Relaxed structures: I4/mmm Pr2O2Te(101) on P-3m1 AgScSe2(0001)

2 cells of Pr2O2Te(101) on 4 of AgScSe2(0001), with [010] along [2-1-10]; the film is strained by −1.0% and −4.7% in the plane and +1.8% along its normal. The learned potential PET-MAD placed the film on the substrate, for up to three pairs of terminations. DFT then relaxed up to 6 Å on each side of the interface, with the rest of the substrate held and the rest of the film rigid, and the same atoms of each slab alone.

The interface (16 Ag, 20 O, 20 Pr, 16 Sc, 32 Se and 10 Te atoms), relaxed in r2SCAN+rVV10:
114
Lattice="-1.9425 3.3646 0 -11.6552 -6.7291 0 0 0 60.48" pbc="T T F"
Ag -5.849 -3.366 7.678
Ag -0.022 -0.001 7.678
Se -11.618 -4.459 9.005
Se -7.803 -4.499 9.008
Se -5.79 -1.094 9.005
Se -1.976 -1.135 9.008
Sc -9.672 -3.333 10.51
Sc -3.844 0.032 10.51
Sc -5.865 -3.381 10.601
Sc -0.037 -0.017 10.601
Se -9.706 -5.601 12.04
Se -3.878 -2.237 12.04
Se -7.77 -2.241 12.111
Se -1.942 1.124 12.111
Ag -9.713 -3.365 13.84
Ag -5.828 -3.365 13.84
Ag -3.885 0 13.84
Ag 0 0 13.84
Se -11.655 -4.486 15.598
Se -7.77 -4.486 15.598
Se -5.828 -1.121 15.598
Se -1.943 -1.122 15.598
Sc -9.713 -3.365 17.135
Sc -5.828 -3.365 17.135
Sc -3.885 0 17.135
Sc 0 0 17.135
Se -9.713 -5.608 18.673
Se -7.77 -2.243 18.673
Se -3.885 -2.243 18.673
Se -1.943 1.122 18.673
Ag -9.713 -3.365 20.431
Ag -5.828 -3.365 20.431
Ag -3.885 0 20.431
Ag 0 0 20.431
Se -11.655 -4.486 22.189
Se -7.77 -4.486 22.189
Se -5.828 -1.121 22.189
Se -1.943 -1.122 22.189
Sc -9.713 -3.365 23.726
Sc -5.828 -3.365 23.726
Sc -3.885 0 23.726
Sc 0 0 23.726
Se -9.713 -5.608 25.264
Se -7.77 -2.243 25.264
Se -3.885 -2.243 25.264
Se -1.943 1.122 25.264
Ag -9.713 -3.365 27.022
Ag -5.828 -3.365 27.022
Ag -3.885 0 27.022
Ag 0 0 27.022
Se -11.643 -4.497 28.769
Se -9.683 -1.165 28.782
Se -5.831 -1.106 28.769
Se -1.965 -1.075 28.782
Sc -13.591 -3.367 30.296
Sc -9.669 -3.435 30.324
Sc -5.826 -3.358 30.296
Sc -3.923 0.073 30.324
Se -11.6 -2.349 31.801
Se -3.949 -2.143 31.801
Se -7.744 -2.249 31.86
Se -1.935 1.147 31.86
Ag -8.898 -3.951 33.787
Ag -3.986 1.001 33.787
Pr -12.762 -3.884 34.397
Pr -5.861 -2.378 34.398
O -10.835 -5.002 34.74
O -5.866 -0.151 34.741
Te -9.065 -1.806 35.758
Te -2.213 -0.215 35.758
O -12.3 -3.666 36.699
O -5.441 -2.087 36.7
Pr -10.283 -4.744 37.036
Pr -5.366 0.197 37.037
Pr -6.904 -2.889 38.378
Pr -2.071 2.199 38.378
O -11.706 -5.607 38.727
O -6.825 -0.602 38.727
Te -10.047 -2.446 39.705
Te -3.248 -0.764 39.705
O -6.465 -2.615 40.683
O -1.609 2.432 40.683
Pr -11.268 -5.357 41.049
Pr -6.412 -0.31 41.049
Pr -7.94 -3.505 42.32
Pr -3.084 1.542 42.32
O -7.881 -1.205 42.689
O -1.083 0.478 42.689
Te -11.096 -3.052 43.665
Te -4.297 -1.37 43.665
O -7.514 -3.221 44.643
O -2.658 1.826 44.643
Pr -7.46 -0.916 45.009
Pr -0.661 0.766 45.009
Pr -8.989 -4.111 46.28
Pr -4.133 0.936 46.28
O -8.93 -1.81 46.648
O -2.131 -0.128 46.648
Te -12.145 -3.658 47.624
Te -5.346 -1.975 47.624
O -8.558 -3.844 48.627
O -3.701 1.202 48.627
Pr -8.454 -1.538 48.954
Pr -1.656 0.144 48.954
Pr -10.039 -4.695 50.323
Pr -5.183 0.352 50.323
O -9.94 -2.397 50.63
O -3.141 -0.714 50.63
Te -13.093 -4.215 51.637
Te -6.294 -2.533 51.637
O -9.323 -4.285 52.651
O -4.467 0.762 52.651
Pr -9.357 -2.058 52.775
Pr -2.558 -0.376 52.775

The strained slab of I4/mmm Pr2O2Te(101) alone (20 O, 20 Pr and 10 Te atoms), relaxed in r2SCAN+rVV10:
50
Lattice="-1.9425 3.3646 0 -11.6552 -6.7291 0 0 0 32" pbc="T T F"
O -10.94 -5.192 6.989
Pr -12.888 -4.073 6.953
Pr -6.089 -2.39 6.953
O -6.083 -0.144 6.989
Te -9.094 -1.882 8.123
Te -2.295 -0.199 8.123
O -12.268 -3.715 9.057
O -5.469 -2.033 9.057
Pr -10.239 -4.787 9.318
Pr -5.383 0.26 9.319
Pr -6.933 -2.878 10.735
Pr -2.077 2.169 10.735
O -11.678 -5.618 11.049
O -6.822 -0.571 11.049
Te -10.052 -2.449 12.04
Te -3.253 -0.766 12.04
O -6.47 -2.617 13.018
O -1.614 2.43 13.018
Pr -11.272 -5.359 13.384
Pr -6.416 -0.312 13.384
Pr -7.945 -3.507 14.655
Pr -3.089 1.539 14.655
O -7.886 -1.207 15.023
O -1.087 0.475 15.023
Te -11.101 -3.054 15.999
Te -4.302 -1.372 15.999
O -7.519 -3.223 16.978
O -2.663 1.824 16.978
Pr -7.465 -0.918 17.343
Pr -0.666 0.764 17.343
Pr -8.994 -4.113 18.615
Pr -4.138 0.934 18.615
O -8.935 -1.812 18.983
O -2.136 -0.13 18.983
Te -12.15 -3.66 19.959
Te -5.351 -1.977 19.959
O -8.562 -3.847 20.962
O -3.706 1.2 20.962
Pr -8.459 -1.541 21.289
Pr -1.66 0.142 21.289
Pr -10.044 -4.697 22.657
Pr -5.188 0.35 22.657
O -9.944 -2.399 22.964
O -3.145 -0.717 22.964
Te -13.098 -4.217 23.972
Te -6.299 -2.535 23.972
O -9.328 -4.287 24.985
O -4.471 0.76 24.985
Pr -9.362 -2.061 25.11
Pr -2.563 -0.378 25.11
